Relaxed structures from a DFT study of these cases:
- bis(cyclopentadienyl)ruthenium adsorbed on a full inhibitor layer of acetylacetone (enol) (bound by Hacac → C5H7O2* + ½ H2; 2.5 per nm²) on bare Ru(0001)
- the reaction RuCp2 → C10H9Ru* + H* (by C-H scission; RuCp2 = bis(cyclopentadienyl)ruthenium) at a full inhibitor layer of acetylacetone (enol) (bound by Hacac → C5H7O2* + ½ H2; 2.5 per nm²) on bare Ru(0001)
- the reaction [C5H6O2]H* + RuCp2 → [C5H6O2]Ru(C5H5)* + CpH (RuCp2 = bis(cyclopentadienyl)ruthenium) at a full inhibitor layer of acetylacetone (enol) (bound by Hacac → C5H7O2* + ½ H2; 2.5 per nm²) on bare Ru(0001)
- bis(cyclopentadienyl)ruthenium adsorbed on a full inhibitor layer of acetylacetone (enol) (bound by Hacac → C5H7O2* + ½ H2; 2.5 per nm²), less one molecule per cell, on bare Ru(0001)
- the reaction RuCp2 → C10H9Ru* + H* (by C-H scission; RuCp2 = bis(cyclopentadienyl)ruthenium) at a full inhibitor layer of acetylacetone (enol) (bound by Hacac → C5H7O2* + ½ H2; 2.5 per nm²), less one molecule per cell, on bare Ru(0001)
- the reaction [C5H6O2]H* + RuCp2 → [C5H6O2]Ru(C5H5)* + CpH (RuCp2 = bis(cyclopentadienyl)ruthenium) at a full inhibitor layer of acetylacetone (enol) (bound by Hacac → C5H7O2* + ½ H2; 2.5 per nm²), less one molecule per cell, on bare Ru(0001)

They can include metastable forms and reference structures, such as a clean host or a free molecule. Learned potentials proposed many of the starting structures, and made any amorphous part.

A slab (C25H31O6Ru101), relaxed in r2SCAN+rVV10 with the first 50 atoms held:
163
Lattice="13.485 0 0 -6.7425 11.6784 0 0 0 27.5" pbc="T T F"
Ru 0 1.557 6
Ru 2.697 1.557 6
Ru 5.394 1.557 6
Ru 8.091 1.557 6
Ru 10.788 1.557 6
Ru -1.349 3.893 6
Ru 1.348 3.893 6
Ru 4.045 3.893 6
Ru 6.742 3.893 6
Ru 9.439 3.893 6
Ru -2.697 6.229 6
Ru 0 6.229 6
Ru 2.697 6.229 6
Ru 5.394 6.229 6
Ru 8.091 6.229 6
Ru -4.046 8.564 6
Ru -1.349 8.564 6
Ru 1.348 8.564 6
Ru 4.045 8.564 6
Ru 6.742 8.564 6
Ru -5.394 10.9 6
Ru -2.697 10.9 6
Ru 0 10.9 6
Ru 2.697 10.9 6
Ru 5.394 10.9 6
Ru 1.348 0.779 8.126
Ru 4.045 0.779 8.126
Ru 6.742 0.779 8.126
Ru 9.439 0.779 8.126
Ru 12.136 0.779 8.126
Ru 0 3.114 8.126
Ru 2.697 3.114 8.126
Ru 5.394 3.114 8.126
Ru 8.091 3.114 8.126
Ru 10.788 3.114 8.126
Ru -1.349 5.45 8.126
Ru 1.348 5.45 8.126
Ru 4.045 5.45 8.126
Ru 6.742 5.45 8.126
Ru 9.439 5.45 8.126
Ru -2.697 7.786 8.126
Ru 0 7.786 8.126
Ru 2.697 7.786 8.126
Ru 5.394 7.786 8.126
Ru 8.091 7.786 8.126
Ru -4.046 10.121 8.126
Ru -1.349 10.121 8.126
Ru 1.348 10.121 8.126
Ru 4.045 10.121 8.126
Ru 6.742 10.121 8.126
Ru -0.002 1.558 10.244
Ru 2.703 1.557 10.234
Ru -1.337 3.895 10.249
Ru -2.708 6.225 10.245
Ru 5.399 6.222 10.24
Ru -1.347 8.562 10.236
Ru 1.349 8.579 10.243
Ru -5.399 10.907 10.25
Ru -2.693 10.898 10.246
Ru 0.007 10.913 10.238
Ru 2.712 10.909 10.223
Ru 5.385 10.905 10.246
Ru 5.388 1.555 10.254
Ru 8.099 1.553 10.264
Ru 10.788 1.553 10.252
Ru 1.369 3.895 10.262
Ru 4.041 3.895 10.268
Ru 6.748 3.896 10.256
Ru 9.442 3.897 10.254
Ru 0.015 6.218 10.259
Ru 2.712 6.22 10.25
Ru 8.089 6.234 10.251
Ru -4.055 8.547 10.251
Ru 4.046 8.56 10.261
Ru 6.751 8.561 10.264
Ru 1.322 0.804 12.306
Ru 6.705 0.793 12.308
Ru 12.161 0.769 12.28
Ru -0.013 3.112 12.275
Ru 2.714 3.081 12.332
Ru 5.416 3.127 12.269
Ru 8.093 3.117 12.323
Ru 10.847 3.105 12.274
Ru -1.328 5.437 12.267
Ru 6.748 5.419 12.281
Ru 9.489 5.423 12.345
Ru -2.651 7.779 12.286
Ru -0.013 7.795 12.253
Ru 2.685 7.839 12.284
Ru 5.393 7.781 12.305
Ru -4.051 10.096 12.276
Ru -1.357 10.139 12.269
Ru 1.311 10.114 12.316
Ru 4.075 10.142 12.278
Ru 6.687 10.134 12.282
Ru 4.019 0.754 12.426
Ru 1.311 5.488 12.361
Ru 9.506 0.81 12.453
Ru 4.101 5.397 12.487
Ru 8.062 7.824 12.451
H -2.037 11.255 13.515
C 2.859 1.329 14.048
O 6.857 0.705 14.43
C 9.47 1.77 14.447
C 2.366 6.479 14.445
O -2.722 7.72 14.405
O 2.655 7.774 14.386
O -4.173 9.725 14.429
O 8.367 2.662 14.512
C 9.906 5.499 14.5
C 1.013 6.03 14.493
C 4.841 5.956 14.453
C -3.779 6.908 14.458
O 5.118 7.353 14.474
C 8.176 8.894 14.461
H -3.389 9.068 14.516
C 0.89 10.116 14.472
H -5.561 11.541 14.528
C 1.125 11.519 14.461
C 9.208 0.372 14.562
H 7.568 2.019 14.586
H 11.135 3.188 14.597
H 6.855 5.117 14.644
C 3.477 5.567 14.562
C 8.392 7.497 14.583
H 4.191 7.766 14.554
H 6.439 10.26 14.574
C 1.615 0.831 14.677
H 4.082 3.062 14.712
H 0.28 6.803 14.732
H -0.124 9.816 14.729
C 3.137 2.553 14.798
H -2.565 5.228 14.791
H 1.662 9.49 14.902
H 3.252 4.636 15.035
H 9.136 4.894 14.97
H 0.822 5.075 14.974
H 7.614 6.908 15.04
H 3.234 11.404 14.971
C 10.688 2.332 15.12
H 11.46 1.563 15.18
C 5.897 5.172 15.182
C 7.023 9.541 15.179
H 5.581 4.139 15.33
H 6.323 8.782 15.511
C 1.176 1.739 15.696
C 2.124 2.79 15.794
H -1.774 10.402 15.861
H 7.418 10.094 16.038
H 10.418 2.674 16.128
Ru 3.122 0.93 16.24
H 6.085 5.625 16.164
H 0.285 1.627 16.297
H 2.082 3.617 16.488
C -2.188 11.015 16.646
H 5.99 1.042 16.729
C 5.095 0.574 17.108
H -4.027 9.894 17.251
C -3.391 10.758 17.369
C 4.225 1.086 18.116
C 3.143 0.165 18.274
H 4.355 2.01 18.658
H 2.317 0.269 18.961

A slab (C25H31O6Ru101), relaxed in r2SCAN+rVV10 with the first 50 atoms held:
163
Lattice="13.485 0 0 -6.7425 11.6784 0 0 0 27.5" pbc="T T F"
Ru 0 1.557 6
Ru 2.697 1.557 6
Ru 5.394 1.557 6
Ru 8.091 1.557 6
Ru 10.788 1.557 6
Ru -1.349 3.893 6
Ru 1.348 3.893 6
Ru 4.045 3.893 6
Ru 6.742 3.893 6
Ru 9.439 3.893 6
Ru -2.697 6.229 6
Ru 0 6.229 6
Ru 2.697 6.229 6
Ru 5.394 6.229 6
Ru 8.091 6.229 6
Ru -4.046 8.564 6
Ru -1.349 8.564 6
Ru 1.348 8.564 6
Ru 4.045 8.564 6
Ru 6.742 8.564 6
Ru -5.394 10.9 6
Ru -2.697 10.9 6
Ru 0 10.9 6
Ru 2.697 10.9 6
Ru 5.394 10.9 6
Ru 1.348 0.779 8.126
Ru 4.045 0.779 8.126
Ru 6.742 0.779 8.126
Ru 9.439 0.779 8.126
Ru 12.136 0.779 8.126
Ru 0 3.114 8.126
Ru 2.697 3.114 8.126
Ru 5.394 3.114 8.126
Ru 8.091 3.114 8.126
Ru 10.788 3.114 8.126
Ru -1.349 5.45 8.126
Ru 1.348 5.45 8.126
Ru 4.045 5.45 8.126
Ru 6.742 5.45 8.126
Ru 9.439 5.45 8.126
Ru -2.697 7.786 8.126
Ru 0 7.786 8.126
Ru 2.697 7.786 8.126
Ru 5.394 7.786 8.126
Ru 8.091 7.786 8.126
Ru -4.046 10.121 8.126
Ru -1.349 10.121 8.126
Ru 1.348 10.121 8.126
Ru 4.045 10.121 8.126
Ru 6.742 10.121 8.126
Ru 4.043 3.898 10.245
Ru -2.705 6.226 10.247
Ru 2.71 6.223 10.248
Ru 5.395 6.229 10.239
Ru -4.051 8.561 10.248
Ru -1.352 8.569 10.245
Ru 1.352 8.575 10.246
Ru -2.705 10.901 10.243
Ru 0.011 10.916 10.244
Ru 2.714 10.905 10.224
Ru 0 1.556 10.254
Ru 2.702 1.552 10.258
Ru 5.387 1.56 10.256
Ru 8.1 1.553 10.261
Ru 10.786 1.553 10.251
Ru -1.343 3.897 10.251
Ru 1.358 3.899 10.251
Ru 6.745 3.892 10.26
Ru 9.44 3.896 10.253
Ru 0.01 6.219 10.257
Ru 8.092 6.234 10.264
Ru 4.044 8.561 10.27
Ru 6.741 8.567 10.273
Ru -5.393 10.903 10.255
Ru 5.381 10.905 10.255
Ru -0.008 7.795 12.249
Ru 1.312 0.818 12.29
Ru 6.703 0.786 12.289
Ru 12.154 0.779 12.288
Ru -0.001 3.096 12.282
Ru 2.689 3.097 12.282
Ru 5.393 3.117 12.268
Ru 8.096 3.112 12.32
Ru 10.84 3.107 12.277
Ru -1.336 5.436 12.273
Ru 6.745 5.428 12.283
Ru 9.47 5.427 12.345
Ru -2.657 7.784 12.285
Ru 2.671 7.811 12.301
Ru 5.377 7.785 12.32
Ru 8.091 7.786 12.345
Ru -4.048 10.129 12.299
Ru -1.346 10.128 12.26
Ru 1.308 10.105 12.318
Ru 4.062 10.134 12.288
Ru 6.688 10.154 12.316
Ru 4.014 0.828 12.361
Ru 4.093 5.392 12.446
Ru 1.302 5.459 12.365
Ru 9.5 0.808 12.468
H 4.033 0.221 14.228
O -2.65 7.69 14.336
O 6.793 0.64 14.385
C 4.842 5.913 14.427
C -3.79 7.049 14.422
O 2.559 7.573 14.404
O -4.141 10.007 14.352
H 6.606 10.565 14.357
C 1.062 11.454 14.439
C 3.59 1.241 14.528
C 9.414 1.718 14.46
O 8.314 2.623 14.514
H 6.936 5.287 14.48
C 3.515 5.399 14.539
C 9.719 5.61 14.505
C 1.028 5.732 14.549
C 2.346 6.255 14.457
O 5.039 7.319 14.501
C 8.437 7.781 14.525
C -5.147 9.207 14.541
C 0.79 10.056 14.454
C 9.144 0.316 14.564
H 7.519 1.995 14.569
H 11.014 3.184 14.647
H 4.086 7.675 14.573
H 1.39 0.684 14.692
H -0.246 9.806 14.705
H -2.798 5.245 14.844
H 0.254 6.442 14.833
H 1.524 9.391 14.896
H 3.379 4.405 14.952
H 0.921 4.741 14.982
H 8.886 5.119 15.002
C 5.992 5.186 15.048
H 7.606 7.254 14.975
H 3.164 11.348 14.985
C 2.24 1.222 15.104
H 5.775 4.123 15.122
C 7.077 9.83 15.064
H 11.416 1.558 15.194
C 10.612 2.294 15.152
H 6.325 9.096 15.344
H 5.455 2.103 15.435
C 4.388 1.983 15.495
H 7.352 10.466 15.913
H 6.194 5.59 16.049
H -2.366 9.36 16.106
C 2.195 2.081 16.227
H 10.331 2.602 16.168
C 3.529 2.532 16.489
Ru 3.543 0.364 16.647
H 1.313 2.331 16.798
C -2.413 9.632 17.166
H 3.827 3.196 17.288
H -0.563 10.994 17.271
H -4.693 9.573 17.413
C -1.609 10.869 17.517
C -3.782 10.13 17.582
H -2.092 8.732 17.731
C -2.282 11.6 18.529
C -3.644 11.147 18.558
H 4.878 0.702 19.149
H -4.42 11.527 19.205

A slab (C20H25O6Ru101), relaxed in r2SCAN+rVV10 with the first 50 atoms held:
152
Lattice="13.485 0 0 -6.7425 11.6784 0 0 0 27.5" pbc="T T F"
Ru 0 1.557 6
Ru 2.697 1.557 6
Ru 5.394 1.557 6
Ru 8.091 1.557 6
Ru 10.788 1.557 6
Ru -1.349 3.893 6
Ru 1.348 3.893 6
Ru 4.045 3.893 6
Ru 6.742 3.893 6
Ru 9.439 3.893 6
Ru -2.697 6.229 6
Ru 0 6.229 6
Ru 2.697 6.229 6
Ru 5.394 6.229 6
Ru 8.091 6.229 6
Ru -4.046 8.564 6
Ru -1.349 8.564 6
Ru 1.348 8.564 6
Ru 4.045 8.564 6
Ru 6.742 8.564 6
Ru -5.394 10.9 6
Ru -2.697 10.9 6
Ru 0 10.9 6
Ru 2.697 10.9 6
Ru 5.394 10.9 6
Ru 1.348 0.779 8.126
Ru 4.045 0.779 8.126
Ru 6.742 0.779 8.126
Ru 9.439 0.779 8.126
Ru 12.136 0.779 8.126
Ru 0 3.114 8.126
Ru 2.697 3.114 8.126
Ru 5.394 3.114 8.126
Ru 8.091 3.114 8.126
Ru 10.788 3.114 8.126
Ru -1.349 5.45 8.126
Ru 1.348 5.45 8.126
Ru 4.045 5.45 8.126
Ru 6.742 5.45 8.126
Ru 9.439 5.45 8.126
Ru -2.697 7.786 8.126
Ru 0 7.786 8.126
Ru 2.697 7.786 8.126
Ru 5.394 7.786 8.126
Ru 8.091 7.786 8.126
Ru -4.046 10.121 8.126
Ru -1.349 10.121 8.126
Ru 1.348 10.121 8.126
Ru 4.045 10.121 8.126
Ru 6.742 10.121 8.126
Ru 2.685 1.55 10.238
Ru -0.003 1.553 10.238
Ru 5.405 1.564 10.224
Ru -1.344 3.895 10.249
Ru 1.349 3.896 10.239
Ru 4.045 3.898 10.238
Ru -2.706 6.23 10.246
Ru 2.71 6.219 10.249
Ru 5.393 6.223 10.239
Ru -4.051 8.562 10.249
Ru 1.351 8.573 10.247
Ru 0.011 10.912 10.246
Ru 2.711 10.902 10.225
Ru 8.102 1.549 10.261
Ru 10.785 1.551 10.25
Ru 6.746 3.895 10.25
Ru 9.439 3.892 10.25
Ru 0.009 6.218 10.26
Ru 8.09 6.236 10.263
Ru -1.363 8.573 10.257
Ru 4.044 8.556 10.271
Ru 6.748 8.567 10.274
Ru -5.392 10.907 10.265
Ru -2.705 10.906 10.255
Ru 5.383 10.904 10.254
Ru 1.338 0.791 12.344
Ru 4.009 0.825 12.287
Ru 6.689 0.786 12.295
Ru 12.18 0.765 12.293
Ru 0.013 3.077 12.278
Ru 2.695 3.092 12.264
Ru 5.375 3.093 12.255
Ru 8.088 3.106 12.32
Ru 10.841 3.098 12.273
Ru -1.337 5.432 12.271
Ru 6.744 5.421 12.28
Ru 9.469 5.408 12.337
Ru -2.664 7.772 12.299
Ru -0.013 7.792 12.252
Ru 2.673 7.811 12.298
Ru 5.384 7.781 12.323
Ru -1.357 10.139 12.281
Ru 1.299 10.102 12.317
Ru 4.078 10.13 12.287
Ru 6.684 10.148 12.298
Ru 1.302 5.457 12.367
Ru 8.073 7.79 12.368
Ru -4.039 10.162 12.413
Ru 9.499 0.8 12.457
Ru 4.093 5.374 12.467
O -2.676 7.585 14.347
O 6.789 0.67 14.403
C 4.831 5.879 14.442
C -3.793 6.907 14.429
O 2.583 7.602 14.401
C 0.761 10.072 14.449
C 1.046 11.469 14.442
Ru 2.947 0.049 14.514
C 9.425 1.704 14.456
O 8.336 2.619 14.512
H 6.886 5.129 14.543
C 9.756 5.474 14.494
C 1.004 5.808 14.538
C 2.339 6.291 14.46
O 5.057 7.284 14.501
O -4.161 9.722 14.456
C 9.136 0.307 14.556
H 7.53 2.002 14.582
H 11.075 3.12 14.641
C 3.487 5.409 14.555
C 8.402 7.575 14.568
H 4.112 7.661 14.573
C 8.254 8.973 14.652
H -0.277 9.826 14.692
H -2.746 5.129 14.809
H 0.251 6.551 14.799
H 6.794 10.546 14.823
H 4.768 2.274 14.882
H 2.086 2.779 14.906
H 1.493 9.402 14.888
H 3.33 4.436 15.002
H 0.849 4.838 15.001
H 8.941 4.946 14.979
H 7.59 6.993 14.978
H 3.15 11.325 14.968
C 10.638 2.25 15.149
C 5.94 5.124 15.111
H 11.415 1.487 15.196
H 5.667 4.079 15.239
C 7.084 9.612 15.324
C 4.012 1.718 15.413
C 2.606 1.982 15.42
H 6.237 8.935 15.382
H 6.149 5.563 16.095
C 4.251 0.564 16.227
C 1.971 0.985 16.233
H 10.364 2.571 16.162
H 7.399 9.887 16.339
H 5.211 0.101 16.388
H 0.913 0.917 16.435
C 2.997 0.128 16.729
H -3.9 10.915 17.32
